Relaxed structures from a DFT study of one Cs atom on free-standing graphene with a single C vacancy whose 3 rim atoms are replaced by N

They can include metastable forms and reference structures, such as a clean host or a free molecule. Learned potentials proposed many of the starting structures, and made any amorphous part.

A slab (C68CsN3), relaxed in r2SCAN+rVV10:
72
Lattice="14.7285 0 0 -7.3642 12.7552 0 0 0 14" pbc="T T F"
C -1.228 7.795 5.646
C 1.226 7.795 5.642
C -0.001 8.504 5.637
C -0.001 9.921 5.641
C 4.912 -0.001 5.711
C 7.363 0.001 5.687
C 9.814 -0.001 5.713
C 4.896 1.415 5.741
C 7.363 1.418 5.713
C 9.83 1.415 5.744
C 6.128 2.125 5.729
C 8.598 2.125 5.731
C 3.673 3.534 5.742
C 6.134 3.542 5.737
C 8.592 3.542 5.74
C 11.054 3.534 5.748
C -1.226 3.561 5.735
C 1.224 3.561 5.731
C 4.903 4.246 5.73
C 9.822 4.246 5.735
C -2.457 4.256 5.719
C -0.001 4.267 5.707
C 2.454 4.256 5.712
C 7.363 4.252 5.738
C -2.457 5.671 5.686
C -0.001 5.68 5.668
C 2.455 5.671 5.68
C 4.909 5.669 5.715
C 7.363 5.671 5.74
C 9.817 5.669 5.72
C -1.23 6.381 5.661
C 1.227 6.381 5.657
C 3.682 6.377 5.688
C 6.138 6.385 5.732
C 8.587 6.385 5.735
C 11.044 6.377 5.695
C -3.682 7.793 5.685
C 3.68 7.793 5.679
C 6.139 7.807 5.745
C 8.587 7.807 5.748
C -4.908 8.501 5.718
C -2.454 8.501 5.66
C 2.451 8.501 5.655
C 4.905 8.501 5.713
C -4.894 9.914 5.734
C -2.447 9.916 5.666
C 2.444 9.915 5.663
C 4.892 9.914 5.731
C -3.67 10.622 5.706
C -1.226 10.629 5.656
C 1.223 10.629 5.654
C 3.668 10.622 5.703
C -3.669 12.036 5.731
C -1.226 12.047 5.678
C 1.224 12.047 5.678
C 3.667 12.036 5.731
C 2.412 1.393 5.845
C 12.314 1.393 5.85
C -1.176 2.144 5.835
C 1.173 2.145 5.832
C 3.647 2.107 5.779
C 11.079 2.106 5.784
C 7.363 8.542 5.784
C 7.363 9.969 5.849
C -6.096 10.666 5.835
C 6.093 10.666 5.835
C -4.922 12.701 5.832
C 4.918 12.701 5.835
N -0.001 1.511 5.931
N -6.058 12 5.93
N 6.054 11.999 5.935
Cs -0.001 0 8.363
